Relaxed structures from a DFT study of these cases:
- triethylaluminium adsorbed on bare Cu(111)
- the reaction AlEt3 → AlEt2* + Et* (AlEt3 = triethylaluminium) on bare Cu(111)
- the reaction AlEt3 → C6H14Al* + H* (by C-H scission; AlEt3 = triethylaluminium) on bare Cu(111)

They can include metastable forms and reference structures, such as a clean host or a free molecule. Learned potentials proposed many of the starting structures, and made any amorphous part.

A slab (AlC6Cu64H15), relaxed in r2SCAN+rVV10 with the first 32 atoms held:
86
Lattice="10.07 0 0 -5.035 8.7209 0 0 0 27.5" pbc="T T F"
Cu 0 1.454 6
Cu 2.518 1.454 6
Cu 5.035 1.454 6
Cu 7.552 1.454 6
Cu -1.259 3.634 6
Cu 1.259 3.634 6
Cu 3.776 3.634 6
Cu 6.294 3.634 6
Cu -2.518 5.814 6
Cu 0 5.814 6
Cu 2.518 5.814 6
Cu 5.035 5.814 6
Cu -3.776 7.994 6
Cu -1.259 7.994 6
Cu 1.259 7.994 6
Cu 3.776 7.994 6
Cu 1.259 0.727 8.056
Cu 3.776 0.727 8.056
Cu 6.294 0.727 8.056
Cu 8.811 0.727 8.056
Cu 0 2.907 8.056
Cu 2.518 2.907 8.056
Cu 5.035 2.907 8.056
Cu 7.552 2.907 8.056
Cu -1.259 5.087 8.056
Cu 1.259 5.087 8.056
Cu 3.776 5.087 8.056
Cu 6.294 5.087 8.056
Cu -2.518 7.267 8.056
Cu 0 7.267 8.056
Cu 2.518 7.267 8.056
Cu 5.035 7.267 8.056
Cu 7.543 0.006 10.092
Cu 10.064 0.006 10.093
Cu 1.249 2.179 10.088
Cu 3.768 2.182 10.096
Cu 6.288 2.182 10.09
Cu 8.802 2.19 10.096
Cu -0.009 4.365 10.086
Cu 2.509 4.366 10.096
Cu 5.031 4.366 10.098
Cu 7.543 4.365 10.091
Cu 1.247 6.543 10.098
Cu 3.769 6.549 10.092
Cu 6.288 6.544 10.094
Cu -1.266 6.571 10.128
Cu -2.502 8.712 10.148
Cu -0.026 8.712 10.137
Cu -0.019 1.464 12.124
Cu 2.496 1.482 12.114
Cu 5.035 1.482 12.107
Cu 7.547 1.461 12.13
Cu -1.27 3.641 12.134
Cu 1.251 3.636 12.116
Cu 3.767 3.647 12.133
Cu 6.282 3.636 12.132
Cu -2.534 5.811 12.123
Cu -0.008 5.804 12.123
Cu 2.518 5.816 12.122
Cu 5.018 5.819 12.124
Cu -3.813 7.997 12.117
Cu 1.28 7.997 12.116
Cu 3.768 8.001 12.137
Cu -1.26 8.003 12.412
H 4.671 0.489 14.322
Al -1.271 6.35 14.32
H 2.385 1.359 14.399
C -1.165 8.492 14.543
H 6.839 3.772 14.582
H 1.311 5.954 14.695
H 6.229 6.206 14.841
H 0.404 4.475 14.887
C 2.619 0.497 15.04
H -3.302 8.579 15.039
C 0.385 5.548 15.122
C -2.924 5.812 15.293
H -0.695 7.973 15.407
C 7.009 4.308 15.526
H -2.157 3.874 15.964
H 2.753 0.888 16.054
H 6.171 4.061 16.185
H -2.835 6.328 16.263
C 0.389 5.742 16.648
H 0.449 6.799 16.925
H 1.244 5.246 17.116
H -0.515 5.339 17.112

A slab (AlC6Cu64H15), relaxed in r2SCAN+rVV10 with the first 32 atoms held:
86
Lattice="10.07 0 0 -5.035 8.7209 0 0 0 27.5" pbc="T T F"
Cu 0 1.454 6
Cu 2.518 1.454 6
Cu 5.035 1.454 6
Cu 7.552 1.454 6
Cu -1.259 3.634 6
Cu 1.259 3.634 6
Cu 3.776 3.634 6
Cu 6.294 3.634 6
Cu -2.518 5.814 6
Cu 0 5.814 6
Cu 2.518 5.814 6
Cu 5.035 5.814 6
Cu -3.776 7.994 6
Cu -1.259 7.994 6
Cu 1.259 7.994 6
Cu 3.776 7.994 6
Cu 1.259 0.727 8.056
Cu 3.776 0.727 8.056
Cu 6.294 0.727 8.056
Cu 8.811 0.727 8.056
Cu 0 2.907 8.056
Cu 2.518 2.907 8.056
Cu 5.035 2.907 8.056
Cu 7.552 2.907 8.056
Cu -1.259 5.087 8.056
Cu 1.259 5.087 8.056
Cu 3.776 5.087 8.056
Cu 6.294 5.087 8.056
Cu -2.518 7.267 8.056
Cu 0 7.267 8.056
Cu 2.518 7.267 8.056
Cu 5.035 7.267 8.056
Cu 2.511 0.005 10.089
Cu 10.06 0.008 10.091
Cu 1.257 2.183 10.096
Cu 3.771 2.186 10.089
Cu 6.282 2.183 10.097
Cu 8.802 2.184 10.091
Cu -0.006 4.366 10.093
Cu 2.505 4.365 10.09
Cu 5.026 4.361 10.096
Cu 7.547 4.362 10.089
Cu 3.766 6.547 10.096
Cu 6.287 6.547 10.097
Cu -1.266 6.55 10.098
Cu 1.247 6.568 10.139
Cu 0.014 8.713 10.129
Cu 2.484 8.713 10.145
Cu -0.003 1.468 12.118
Cu 2.512 1.463 12.131
Cu 5.016 1.469 12.13
Cu 7.553 1.483 12.114
Cu -1.269 3.638 12.138
Cu 1.249 3.637 12.129
Cu 3.764 3.644 12.131
Cu 6.286 3.647 12.122
Cu -2.532 5.811 12.12
Cu -0.03 5.796 12.12
Cu 2.521 5.799 12.108
Cu 5.03 5.813 12.131
Cu -3.787 7.999 12.122
Cu -1.278 8.004 12.129
Cu 3.787 7.998 12.109
Cu 1.245 7.992 12.415
Al 4.848 0.1 14.331
H 1.855 6.609 14.318
H -3.499 7.919 14.301
H 3.77 8.131 14.362
C 1.647 7.666 14.534
H 3.601 3.088 14.619
H 6.063 2.401 14.716
H 7.856 0.742 15.004
C 2.915 8.375 15.009
H -1.472 6.684 15.064
C 5.281 1.83 15.232
C -1.572 7.749 15.305
C -3.044 8.15 15.279
H 1.84 0.5 15.438
H 0.975 7.532 15.408
C 4.091 2.738 15.539
H -3.64 7.612 16.023
H 3.199 8.066 16.021
H 3.324 2.221 16.122
H 4.383 3.632 16.1
H 5.743 1.503 16.178
H -1.203 7.848 16.341

A slab (AlC6Cu64H15), relaxed in r2SCAN+rVV10 with the first 32 atoms held:
86
Lattice="10.07 0 0 -5.035 8.7209 0 0 0 27.5" pbc="T T F"
Cu 0 1.454 6
Cu 2.518 1.454 6
Cu 5.035 1.454 6
Cu 7.552 1.454 6
Cu -1.259 3.634 6
Cu 1.259 3.634 6
Cu 3.776 3.634 6
Cu 6.294 3.634 6
Cu -2.518 5.814 6
Cu 0 5.814 6
Cu 2.518 5.814 6
Cu 5.035 5.814 6
Cu -3.776 7.994 6
Cu -1.259 7.994 6
Cu 1.259 7.994 6
Cu 3.776 7.994 6
Cu 1.259 0.727 8.056
Cu 3.776 0.727 8.056
Cu 6.294 0.727 8.056
Cu 8.811 0.727 8.056
Cu 0 2.907 8.056
Cu 2.518 2.907 8.056
Cu 5.035 2.907 8.056
Cu 7.552 2.907 8.056
Cu -1.259 5.087 8.056
Cu 1.259 5.087 8.056
Cu 3.776 5.087 8.056
Cu 6.294 5.087 8.056
Cu -2.518 7.267 8.056
Cu 0 7.267 8.056
Cu 2.518 7.267 8.056
Cu 5.035 7.267 8.056
Cu 2.511 0.004 10.095
Cu 5.026 0.014 10.112
Cu 7.543 0.004 10.094
Cu 10.062 0.004 10.093
Cu 1.252 2.186 10.095
Cu 3.773 2.183 10.112
Cu 6.284 2.189 10.113
Cu 8.803 2.187 10.094
Cu -0.009 4.366 10.092
Cu 2.518 4.361 10.112
Cu 5.025 4.362 10.112
Cu 7.536 4.359 10.113
Cu -1.265 6.545 10.092
Cu 1.25 6.543 10.093
Cu 3.767 6.544 10.096
Cu 6.286 6.543 10.095
Cu -0.004 1.454 12.129
Cu 2.498 1.454 12.12
Cu 7.554 1.453 12.117
Cu -1.259 3.638 12.125
Cu 1.24 3.637 12.121
Cu -2.524 5.829 12.121
Cu -0.01 5.819 12.132
Cu 2.504 5.827 12.127
Cu 5.025 5.83 12.121
Cu -3.793 7.998 12.127
Cu -1.274 7.991 12.125
Cu 1.256 7.991 12.12
Cu 3.769 8.005 12.129
Cu 5.036 1.461 12.188
Cu 3.763 3.628 12.183
Cu 6.275 3.648 12.189
H -1.6 3.043 14.322
H 3.16 5.81 14.331
H -1.614 8.569 14.327
Al 5.021 2.909 14.421
H 5.884 0.363 14.627
H 6.795 4.923 14.634
H 2.395 3.417 14.67
C 5.116 1.003 15.08
C 3.335 3.775 15.108
C 6.627 3.937 15.084
C 3.82 0.225 15.283
C 7.949 3.203 15.281
C 3.301 5.288 15.293
H 3.027 0.845 15.711
H 7.811 2.208 15.713
H 4.235 5.677 15.708
H -1.423 3.753 15.921
H 2.483 5.618 15.942
H -1.089 8.07 15.929
H 5.537 1.263 16.069
H 3.368 3.293 16.103
H 6.193 4.168 16.074

A slab (AlC6Cu64H15), relaxed in r2SCAN+rVV10 with the first 32 atoms held:
86
Lattice="10.07 0 0 -5.035 8.7209 0 0 0 27.5" pbc="T T F"
Cu 0 1.454 6
Cu 2.518 1.454 6
Cu 5.035 1.454 6
Cu 7.552 1.454 6
Cu -1.259 3.634 6
Cu 1.259 3.634 6
Cu 3.776 3.634 6
Cu 6.294 3.634 6
Cu -2.518 5.814 6
Cu 0 5.814 6
Cu 2.518 5.814 6
Cu 5.035 5.814 6
Cu -3.776 7.994 6
Cu -1.259 7.994 6
Cu 1.259 7.994 6
Cu 3.776 7.994 6
Cu 1.259 0.727 8.056
Cu 3.776 0.727 8.056
Cu 6.294 0.727 8.056
Cu 8.811 0.727 8.056
Cu 0 2.907 8.056
Cu 2.518 2.907 8.056
Cu 5.035 2.907 8.056
Cu 7.552 2.907 8.056
Cu -1.259 5.087 8.056
Cu 1.259 5.087 8.056
Cu 3.776 5.087 8.056
Cu 6.294 5.087 8.056
Cu -2.518 7.267 8.056
Cu 0 7.267 8.056
Cu 2.518 7.267 8.056
Cu 5.035 7.267 8.056
Cu 2.503 0.003 10.102
Cu 5.026 0.008 10.086
Cu 1.254 2.183 10.094
Cu 3.766 2.183 10.092
Cu 6.283 2.183 10.088
Cu 8.804 2.184 10.093
Cu -0.007 4.366 10.094
Cu 2.512 4.365 10.092
Cu 5.027 4.372 10.104
Cu 7.543 4.366 10.097
Cu -1.268 6.547 10.094
Cu 1.252 6.545 10.091
Cu 6.284 6.541 10.095
Cu 3.769 6.562 10.137
Cu 2.528 8.713 10.128
Cu 5.014 8.717 10.13
Cu -0.003 1.479 12.114
Cu 2.51 1.462 12.13
Cu 5.022 1.459 12.127
Cu 7.536 1.48 12.106
Cu -1.263 3.643 12.129
Cu 1.247 3.644 12.131
Cu 3.76 3.633 12.117
Cu 6.291 3.629 12.125
Cu -2.522 5.822 12.126
Cu -0.017 5.817 12.131
Cu 2.489 5.807 12.117
Cu -3.775 7.985 12.145
Cu -1.262 7.999 12.124
Cu 1.223 7.996 12.103
Cu 5.033 5.81 12.161
Cu 3.776 8.005 12.317
H 7.948 0.188 14.021
H 2.091 1.295 14.342
H 6.731 4.192 14.383
Al 5.165 7.183 14.393
H 4.239 4.679 14.625
H 1.988 6.501 14.636
C 3.393 8.181 14.708
H -2.418 7.661 15.017
C 4.998 5.309 15.105
C 1.763 0.905 15.32
C 6.285 4.524 15.334
C 2.298 7.302 15.319
C -3.379 8.106 15.302
H 8.849 0.149 15.458
H 0.807 1.395 15.53
H 1.399 7.878 15.563
H 7.05 5.126 15.832
H 6.127 3.621 15.933
H 2.49 1.273 16.052
H 4.557 5.562 16.085
H 2.639 6.817 16.235
H -3.558 7.748 16.331

A slab (AlC6Cu64H15), relaxed in r2SCAN+rVV10 with the first 32 atoms held:
86
Lattice="10.07 0 0 -5.035 8.7209 0 0 0 27.5" pbc="T T F"
Cu 0 1.454 6
Cu 2.518 1.454 6
Cu 5.035 1.454 6
Cu 7.552 1.454 6
Cu -1.259 3.634 6
Cu 1.259 3.634 6
Cu 3.776 3.634 6
Cu 6.294 3.634 6
Cu -2.518 5.814 6
Cu 0 5.814 6
Cu 2.518 5.814 6
Cu 5.035 5.814 6
Cu -3.776 7.994 6
Cu -1.259 7.994 6
Cu 1.259 7.994 6
Cu 3.776 7.994 6
Cu 1.259 0.727 8.056
Cu 3.776 0.727 8.056
Cu 6.294 0.727 8.056
Cu 8.811 0.727 8.056
Cu 0 2.907 8.056
Cu 2.518 2.907 8.056
Cu 5.035 2.907 8.056
Cu 7.552 2.907 8.056
Cu -1.259 5.087 8.056
Cu 1.259 5.087 8.056
Cu 3.776 5.087 8.056
Cu 6.294 5.087 8.056
Cu -2.518 7.267 8.056
Cu 0 7.267 8.056
Cu 2.518 7.267 8.056
Cu 5.035 7.267 8.056
Cu -0.007 0.02 10.122
Cu 2.509 0.006 10.092
Cu 5.028 0.005 10.09
Cu 7.545 0.023 10.123
Cu 1.237 2.177 10.117
Cu 3.769 2.192 10.079
Cu 6.302 2.181 10.123
Cu 8.803 2.165 10.147
Cu -0.008 4.368 10.089
Cu 2.506 4.364 10.093
Cu 5.029 4.364 10.092
Cu 7.546 4.366 10.086
Cu -1.266 6.54 10.1
Cu 1.253 6.543 10.093
Cu 3.769 6.545 10.087
Cu 6.282 6.543 10.088
Cu 2.533 1.461 12.104
Cu 5.003 1.459 12.1
Cu 3.766 3.645 12.122
Cu -1.271 3.658 12.115
Cu 1.253 3.651 12.121
Cu 6.278 3.663 12.125
Cu -2.532 5.822 12.126
Cu -0.009 5.825 12.136
Cu 2.51 5.816 12.129
Cu 5.024 5.82 12.131
Cu -3.769 7.98 12.108
Cu -1.269 7.998 12.132
Cu 1.237 7.986 12.108
Cu 3.763 7.972 12.109
Cu 0.005 1.463 12.266
Cu 7.535 1.47 12.28
H 6.667 0.655 14.049
H 0.709 0.348 14.077
Al -1.207 2.391 14.363
H -0.244 5.681 14.382
H 2.166 2.402 14.611
H 5.69 3.017 14.623
C 0.377 1.156 14.757
C 7.132 1.377 14.752
H 0.932 4.674 15.21
C 6.027 2.258 15.34
C -0.072 5.098 15.302
C 1.609 1.829 15.362
H -2.143 4.514 15.436
H -0.16 0.576 15.527
H 7.531 0.691 15.517
C -1.157 4.038 15.477
H 5.144 1.677 15.625
H 2.303 1.098 15.788
H -0.052 5.823 16.121
H 1.337 2.53 16.155
H 6.374 2.795 16.225
H -1.086 3.616 16.494

A slab (AlC6Cu64H15), relaxed in r2SCAN+rVV10 with the first 32 atoms held:
86
Lattice="10.07 0 0 -5.035 8.7209 0 0 0 27.5" pbc="T T F"
Cu 0 1.454 6
Cu 2.518 1.454 6
Cu 5.035 1.454 6
Cu 7.552 1.454 6
Cu -1.259 3.634 6
Cu 1.259 3.634 6
Cu 3.776 3.634 6
Cu 6.294 3.634 6
Cu -2.518 5.814 6
Cu 0 5.814 6
Cu 2.518 5.814 6
Cu 5.035 5.814 6
Cu -3.776 7.994 6
Cu -1.259 7.994 6
Cu 1.259 7.994 6
Cu 3.776 7.994 6
Cu 1.259 0.727 8.056
Cu 3.776 0.727 8.056
Cu 6.294 0.727 8.056
Cu 8.811 0.727 8.056
Cu 0 2.907 8.056
Cu 2.518 2.907 8.056
Cu 5.035 2.907 8.056
Cu 7.552 2.907 8.056
Cu -1.259 5.087 8.056
Cu 1.259 5.087 8.056
Cu 3.776 5.087 8.056
Cu 6.294 5.087 8.056
Cu -2.518 7.267 8.056
Cu 0 7.267 8.056
Cu 2.518 7.267 8.056
Cu 5.035 7.267 8.056
Cu 2.514 0.002 10.1
Cu 10.064 0.006 10.09
Cu 1.25 2.184 10.088
Cu 3.766 2.183 10.09
Cu 6.282 2.183 10.095
Cu 8.804 2.182 10.086
Cu -0.009 4.371 10.104
Cu 2.506 4.364 10.093
Cu 5.025 4.364 10.095
Cu 7.544 4.365 10.096
Cu -1.266 6.543 10.095
Cu 3.767 6.544 10.09
Cu 6.287 6.548 10.1
Cu 1.249 6.563 10.14
Cu 0.006 8.719 10.13
Cu 2.489 8.713 10.127
Cu -0.01 1.462 12.123
Cu 2.504 1.467 12.118
Cu 5.009 1.482 12.12
Cu 7.547 1.48 12.104
Cu -1.278 3.626 12.124
Cu 1.253 3.63 12.12
Cu 3.765 3.639 12.138
Cu 6.277 3.642 12.131
Cu -2.529 5.817 12.127
Cu 2.527 5.802 12.114
Cu 5.031 5.811 12.128
Cu -3.792 8.002 12.135
Cu -1.281 7.991 12.141
Cu 3.79 7.992 12.099
Cu -0.025 5.809 12.16
Cu 1.236 8 12.327
H 7.108 0.193 13.964
H -3.534 8.217 14.306
Al -0.19 7.18 14.393
H -1.836 4.309 14.496
H 0.725 4.683 14.526
H 2.989 6.497 14.642
C 1.594 8.189 14.661
H 3.569 0.585 15.12
C 0.019 5.306 15.093
H -3.284 6.816 15.337
C 2.701 7.336 15.287
C -3.092 7.89 15.264
C -1.609 8.237 15.323
H 6.205 0.173 15.393
C -1.251 4.519 15.404
H 3.609 7.918 15.476
H -1.039 3.552 15.871
H 0.552 5.516 16.035
H -3.676 8.389 16.045
H -1.914 5.071 16.075
H 2.383 6.904 16.238
H -1.255 8.096 16.361

A slab (AlC6Cu64H15), relaxed in r2SCAN+rVV10 with the first 32 atoms held:
86
Lattice="10.07 0 0 -5.035 8.7209 0 0 0 27.5" pbc="T T F"
Cu 0 1.454 6
Cu 2.518 1.454 6
Cu 5.035 1.454 6
Cu 7.552 1.454 6
Cu -1.259 3.634 6
Cu 1.259 3.634 6
Cu 3.776 3.634 6
Cu 6.294 3.634 6
Cu -2.518 5.814 6
Cu 0 5.814 6
Cu 2.518 5.814 6
Cu 5.035 5.814 6
Cu -3.776 7.994 6
Cu -1.259 7.994 6
Cu 1.259 7.994 6
Cu 3.776 7.994 6
Cu 1.259 0.727 8.056
Cu 3.776 0.727 8.056
Cu 6.294 0.727 8.056
Cu 8.811 0.727 8.056
Cu 0 2.907 8.056
Cu 2.518 2.907 8.056
Cu 5.035 2.907 8.056
Cu 7.552 2.907 8.056
Cu -1.259 5.087 8.056
Cu 1.259 5.087 8.056
Cu 3.776 5.087 8.056
Cu 6.294 5.087 8.056
Cu -2.518 7.267 8.056
Cu 0 7.267 8.056
Cu 2.518 7.267 8.056
Cu 5.035 7.267 8.056
Cu 2.509 0.005 10.104
Cu 7.546 0.006 10.088
Cu 1.264 2.177 10.124
Cu 3.763 2.177 10.12
Cu 6.284 2.185 10.075
Cu 8.804 2.185 10.07
Cu -0.011 4.362 10.091
Cu 2.512 4.369 10.094
Cu 5.04 4.358 10.105
Cu 7.543 4.366 10.079
Cu 1.251 6.544 10.102
Cu 3.766 6.542 10.098
Cu -3.779 6.553 10.119
Cu -1.268 6.562 10.125
Cu -5.031 8.718 10.123
Cu -0.022 8.717 10.121
Cu -0.043 1.479 12.111
Cu 5.065 1.473 12.127
Cu 7.538 1.451 12.122
Cu -1.269 3.645 12.134
Cu 3.767 3.647 12.122
Cu 1.252 3.651 12.124
Cu -2.524 5.779 12.135
Cu -0.012 5.823 12.132
Cu 2.505 5.821 12.141
Cu 5.02 5.816 12.125
Cu 1.248 7.999 12.132
Cu 3.76 7.994 12.13
Cu 2.521 1.454 12.201
Cu 6.302 3.626 12.161
Cu -3.776 7.992 12.193
Cu -1.312 8.025 12.231
C 2.521 0.04 13.946
H 2.338 1.104 14.195
H -3.471 8.276 14.218
Al 7.673 2.786 14.254
H -1.19 7.191 14.737
H 4.536 0.089 14.795
H 5.256 3.658 14.822
H 6.664 5.738 14.819
H 3.864 8.609 14.791
H 0.022 2.12 14.891
C -1.428 8.245 14.903
C 6.233 3.66 15.316
C -0.954 1.985 15.372
C 8.899 0.503 15.7
C 6.616 5.093 15.706
H -1.766 8.345 15.941
H 7.94 0.328 16.195
H 6.122 3.042 16.219
H -2.473 5.142 16.189
H -0.918 2.572 16.3
H 9.681 0.105 16.356
H 5.893 5.544 16.392

A slab (AlC6Cu64H15), relaxed in r2SCAN+rVV10 with the first 32 atoms held:
86
Lattice="10.07 0 0 -5.035 8.7209 0 0 0 27.5" pbc="T T F"
Cu 0 1.454 6
Cu 2.518 1.454 6
Cu 5.035 1.454 6
Cu 7.552 1.454 6
Cu -1.259 3.634 6
Cu 1.259 3.634 6
Cu 3.776 3.634 6
Cu 6.294 3.634 6
Cu -2.518 5.814 6
Cu 0 5.814 6
Cu 2.518 5.814 6
Cu 5.035 5.814 6
Cu -3.776 7.994 6
Cu -1.259 7.994 6
Cu 1.259 7.994 6
Cu 3.776 7.994 6
Cu 1.259 0.727 8.056
Cu 3.776 0.727 8.056
Cu 6.294 0.727 8.056
Cu 8.811 0.727 8.056
Cu 0 2.907 8.056
Cu 2.518 2.907 8.056
Cu 5.035 2.907 8.056
Cu 7.552 2.907 8.056
Cu -1.259 5.087 8.056
Cu 1.259 5.087 8.056
Cu 3.776 5.087 8.056
Cu 6.294 5.087 8.056
Cu -2.518 7.267 8.056
Cu 0 7.267 8.056
Cu 2.518 7.267 8.056
Cu 5.035 7.267 8.056
Cu 2.511 0.006 10.08
Cu 7.546 0.005 10.082
Cu 1.245 2.182 10.097
Cu 3.78 2.197 10.125
Cu 6.288 2.198 10.098
Cu 8.801 2.181 10.096
Cu -0.012 4.361 10.092
Cu 2.514 4.359 10.108
Cu 5.027 4.365 10.101
Cu 7.539 4.376 10.124
Cu -1.264 6.542 10.074
Cu 1.254 6.548 10.094
Cu 3.779 6.538 10.119
Cu 6.272 6.535 10.11
Cu -5.029 8.717 10.12
Cu -0.021 8.716 10.113
Cu 5.043 1.417 12.136
Cu -0.011 1.453 12.137
Cu 2.502 1.477 12.107
Cu 7.541 1.454 12.128
Cu -1.263 3.634 12.133
Cu 1.236 3.633 12.132
Cu 0.005 5.805 12.116
Cu 2.48 5.834 12.132
Cu 1.263 7.991 12.137
Cu 3.77 7.996 12.123
Cu 3.737 3.67 12.186
Cu 6.285 3.66 12.166
Cu -2.491 5.845 12.152
Cu 4.999 5.772 12.219
Cu -3.786 8 12.17
Cu -1.271 7.996 12.161
H -2.523 7.285 13.108
C 5.221 4.196 13.813
H 4.263 3.699 14.098
Al 6.373 2.487 14.344
H 4.165 1.075 14.532
H -0.586 1.475 14.611
H 0.922 7.968 14.613
H 4.871 6.205 14.715
C 5.495 5.309 14.843
H 6.535 5.64 14.805
H -1.568 3.794 14.916
C 5.083 1.18 15.13
C 8.023 2.912 15.366
C 0.586 8.52 15.502
C -1.006 1.81 15.57
H 5.298 4.945 15.859
H 8.636 0.924 16.045
H 4.752 1.707 16.041
H -0.166 7.896 15.996
H -0.164 2.14 16.186
H 1.448 8.587 16.17
H 7.662 3.257 16.348
